Relaxed structures from a DFT study of As on Si's site next to interstitial F in SiC (P63mc)

They can include metastable forms and reference structures, such as a clean host or a free molecule. Learned potentials proposed many of the starting structures, and made any amorphous part.

A periodic cell (AsC160FSi159), relaxed in r2SCAN:
321
Lattice="-6.1558 -10.6621 10.0771 6.1558 10.6621 10.0771 -12.3115 5.3311 10.0771" pbc="T T T"
Si -1.54 -0.87 2.517
Si -0.018 1.759 2.492
F -1.54 0.906 3.172
C -3.084 -3.568 4.418
C -3.179 1.794 4.449
C 0.1 1.794 4.45
C -1.54 -0.965 4.46
Si -3.09 -0.037 5.053
Si -4.673 2.695 5.074
As -1.54 2.671 5.052
C -3.079 -5.335 6.928
C -4.618 -2.666 6.926
C -6.157 0.001 6.927
C -3.083 -0.004 6.939
C -7.7 2.667 6.929
C 0.001 5.332 6.928
C -4.634 2.675 6.953
C -1.54 2.671 6.979
Si -4.617 -4.444 7.556
Si -6.156 -1.778 7.558
Si -3.079 -1.788 7.566
Si -7.697 0.889 7.56
Si -4.625 0.888 7.567
Si -1.539 0.861 7.576
Si -6.171 3.561 7.574
Si -3.105 3.569 7.582
Si 0.026 3.569 7.581
Si -1.539 6.224 7.562
Si 1.545 6.224 7.561
C -6.147 -7.102 9.436
C 3.077 8.874 9.436
C -7.695 -4.442 9.451
C -4.614 -4.439 9.451
C -6.156 -1.776 9.453
C -3.078 -1.777 9.458
C -7.696 0.889 9.454
C -4.619 0.889 9.459
C -1.539 0.889 9.46
C -9.236 3.555 9.454
C -6.162 3.557 9.463
C -3.079 3.555 9.463
C 0 3.554 9.462
C -4.617 6.219 9.455
C -1.539 6.219 9.454
C 1.538 6.216 9.453
Si -4.616 -7.997 10.074
Si -6.151 -5.329 10.069
Si -3.078 -5.333 10.079
Si -7.695 -2.666 10.075
Si -4.617 -2.665 10.078
Si -9.235 -0.001 10.077
Si -6.159 0 10.079
Si -3.082 -0.002 10.082
Si -10.776 2.662 10.076
Si -7.7 2.666 10.082
Si -4.623 2.666 10.084
Si -1.539 2.666 10.085
Si -9.233 5.334 10.076
Si -6.158 5.334 10.082
Si -3.078 5.336 10.083
Si 0 5.334 10.083
Si -1.539 7.999 10.078
Si 1.54 7.995 10.076
Si 4.616 7.996 10.078
C -7.695 -7.908 11.9
C -12.241 5.286 11.903
C 3.005 10.617 11.902
C -9.246 -5.313 11.962
C -6.144 -5.313 11.962
C -3.078 -5.329 11.967
C -10.776 -2.661 11.965
C -7.694 -2.664 11.965
C -4.614 -2.66 11.966
C -1.539 -2.665 11.967
C -9.232 -0.005 11.966
C -6.156 0 11.966
C -3.077 0.001 11.967
C 0 0 11.967
C -10.765 2.649 11.965
C -7.694 2.664 11.968
C -4.617 2.666 11.968
C -1.54 2.664 11.968
C 1.538 2.664 11.968
C -9.216 5.331 11.965
C -6.15 5.333 11.968
C -3.077 5.331 11.968
C -0.003 5.326 11.967
C 3.076 5.329 11.968
C -7.692 7.998 11.967
C -4.616 7.997 11.966
C -1.541 7.996 11.965
C 1.53 7.98 11.964
Si -7.695 -6.188 12.547
Si -9.218 -8.903 12.568
Si -4.615 -6.224 12.593
Si -3.078 -3.553 12.596
Si -9.239 -3.545 12.592
Si -6.151 -3.545 12.592
Si -10.775 -0.887 12.596
Si -7.695 -0.889 12.596
Si -4.616 -0.886 12.597
Si -1.539 -0.889 12.598
Si -12.317 1.777 12.596
Si -9.232 1.77 12.596
Si -6.157 1.777 12.597
Si -3.079 1.777 12.598
Si 0 1.776 12.598
Si -10.752 4.429 12.575
Si -7.688 4.444 12.597
Si -4.616 4.444 12.598
Si -1.54 4.441 12.598
Si 1.539 4.442 12.597
Si -9.235 7.11 12.593
Si -6.155 7.11 12.597
Si -3.078 7.109 12.597
Si -0.003 7.103 12.596
Si 3.081 7.109 12.597
Si -4.619 9.774 12.597
Si -1.547 9.775 12.595
Si 1.517 9.761 12.575
C -10.783 -6.208 14.495
C -7.695 -6.176 14.474
C -4.608 -6.208 14.495
C -12.315 -3.55 14.492
C -9.234 -3.549 14.49
C -6.156 -3.548 14.489
C -3.077 -3.549 14.49
C -13.852 -0.891 14.492
C -10.771 -0.892 14.492
C -7.695 -0.889 14.49
C -4.618 -0.886 14.49
C -1.54 -0.887 14.49
C -12.308 1.763 14.495
C -9.232 1.773 14.492
C -6.157 1.777 14.49
C -3.079 1.777 14.49
C -0.002 1.776 14.49
C -10.762 4.436 14.484
C -7.691 4.442 14.492
C -4.616 4.444 14.49
C -1.54 4.442 14.491
C 1.535 4.438 14.49
C -9.221 7.11 14.495
C -6.151 7.109 14.492
C -3.078 7.109 14.491
C -0.003 7.105 14.49
C -7.692 9.775 14.492
C -4.617 9.774 14.492
C -1.543 9.773 14.491
C 1.527 9.767 14.483
C -0.014 12.441 14.494
Si -12.322 -5.322 15.117
Si -9.258 -5.312 15.12
Si -6.133 -5.311 15.12
Si -13.854 -2.664 15.116
Si -10.776 -2.663 15.116
Si -7.695 -2.661 15.116
Si -4.614 -2.661 15.114
Si -1.538 -2.663 15.112
Si -12.31 -0.007 15.117
Si -9.234 -0.001 15.115
Si -6.157 0.001 15.114
Si -3.078 0.001 15.115
Si -0.001 0 15.115
Si -13.851 2.624 15.142
Si -10.772 2.658 15.113
Si -7.695 2.665 15.114
Si -4.618 2.666 15.112
Si -1.54 2.665 15.115
Si 1.537 2.664 15.112
Si -12.301 5.294 15.13
Si -9.23 5.329 15.114
Si -6.154 5.331 15.115
Si -3.078 5.332 15.113
Si -0.001 5.33 15.113
Si 3.073 5.324 15.116
Si -7.684 7.998 15.117
Si -4.614 7.998 15.116
Si -1.539 7.996 15.114
Si 1.537 7.99 15.112
Si -6.154 10.664 15.116
Si -3.08 10.662 15.116
Si -0.005 10.661 15.114
Si -10.718 8.026 15.151
C -12.316 -5.329 17.007
C -9.236 -5.33 17.006
C -13.852 -2.665 17.004
C -10.773 -2.666 17.005
C -7.696 -2.666 17.004
C -4.619 -2.666 17
C -1.539 -2.667 16.995
C -12.312 -0.004 17.007
C -9.235 -0.001 17.004
C -6.16 0 16.999
C -3.08 0 17
C 0 -0.001 17.001
C -13.851 2.647 17.028
C -10.773 2.663 17.004
C -7.697 2.666 17.002
C -4.621 2.667 16.995
C -1.54 2.667 17
C 1.54 2.666 16.996
C -12.307 5.327 17.016
C -9.233 5.332 17.005
C -6.156 5.333 17.003
C -3.079 5.334 16.999
C 0 5.333 17
C -10.757 8.006 17.03
C -7.691 7.999 17.007
C -4.616 7.998 17.003
C -1.539 7.997 17.003
C -9.23 10.665 17.006
C -6.155 10.663 17.003
C -3.078 10.662 17.004
C -4.617 13.326 17
Si -13.855 -4.44 17.637
Si -10.779 -4.439 17.639
Si -15.392 -1.779 17.635
Si -12.313 -1.779 17.637
Si -9.235 -1.776 17.636
Si -6.155 -1.775 17.635
Si -3.077 -1.78 17.628
Si -13.852 0.877 17.647
Si -10.774 0.886 17.636
Si -7.697 0.889 17.634
Si -4.622 0.891 17.627
Si -1.54 0.889 17.635
Si -12.312 3.543 17.644
Si -9.234 3.553 17.635
Si -6.157 3.555 17.633
Si -3.083 3.556 17.626
Si 0.003 3.555 17.626
Si -10.766 6.219 17.645
Si -7.693 6.22 17.636
Si -4.617 6.221 17.633
Si -1.539 6.219 17.632
Si -6.152 8.887 17.637
Si -3.077 8.885 17.635
Si -7.691 11.554 17.636
Si -4.617 11.551 17.635
Si -3.083 14.217 17.636
Si -9.219 8.892 17.651
C -16.92 -4.438 19.514
C -13.849 -4.441 19.53
C -15.387 -1.776 19.528
C -12.311 -1.778 19.531
C -9.234 -1.777 19.53
C -6.156 -1.777 19.529
C -13.85 0.883 19.539
C -10.775 0.888 19.531
C -7.7 0.889 19.528
C -4.628 0.893 19.513
C -1.54 0.889 19.527
C -12.312 3.553 19.536
C -9.236 3.555 19.53
C -6.16 3.556 19.526
C -3.089 3.561 19.512
C -10.772 6.22 19.536
C -7.696 6.221 19.531
C -4.621 6.223 19.527
C -9.229 8.887 19.539
C -6.155 8.886 19.53
C -3.078 8.884 19.53
C -7.694 11.549 19.528
C -4.616 11.547 19.529
C -6.156 14.205 19.514
Si -3.095 -0.01 20.131
Si -4.62 2.666 20.149
Si -1.54 2.686 20.126
Si -3.084 5.333 20.146
Si -13.851 -2.665 20.155
Si -10.773 -2.664 20.156
Si -12.312 -0.002 20.157
Si -9.236 0.001 20.154
Si -6.159 0.003 20.151
Si -13.851 2.662 20.158
Si -10.772 2.664 20.156
Si -7.696 2.666 20.153
Si -12.309 5.328 20.159
Si -9.232 5.33 20.156
Si -6.157 5.331 20.153
Si -10.767 7.996 20.161
Si -7.692 7.997 20.158
Si -4.618 7.998 20.153
Si -9.231 10.664 20.159
Si -6.156 10.663 20.155
C -16.924 -2.664 22.038
C -12.312 0 22.044
C -9.24 0 22.042
C -6.175 0 22.041
C -10.774 2.665 22.043
C -7.699 2.666 22.042
C -4.623 2.668 22.037
C -9.235 5.331 22.043
C -6.159 5.333 22.042
C -7.695 7.996 22.044
C -6.156 10.66 22.043
C -7.696 13.322 22.04
Si -13.851 -0.888 22.673
Si -12.312 1.777 22.674
Si -9.236 1.777 22.673
Si -6.156 1.779 22.669
Si -10.773 4.442 22.674
Si -7.696 4.442 22.672
Si -4.621 4.439 22.668
Si -9.233 7.107 22.674
Si -6.157 7.109 22.673
Si -7.695 9.774 22.674
C -12.312 1.777 24.567
C -9.239 1.776 24.568
C -10.774 4.442 24.568
C -7.698 4.443 24.568
C -9.234 7.107 24.567
Si -15.38 0.01 25.194
Si -10.775 2.665 25.191
Si -7.706 2.667 25.194
Si -9.236 5.331 25.191
C -9.234 5.331 27.078
Si -12.313 3.55 27.706
Si -10.771 6.222 27.705
Si -12.297 5.32 30.208
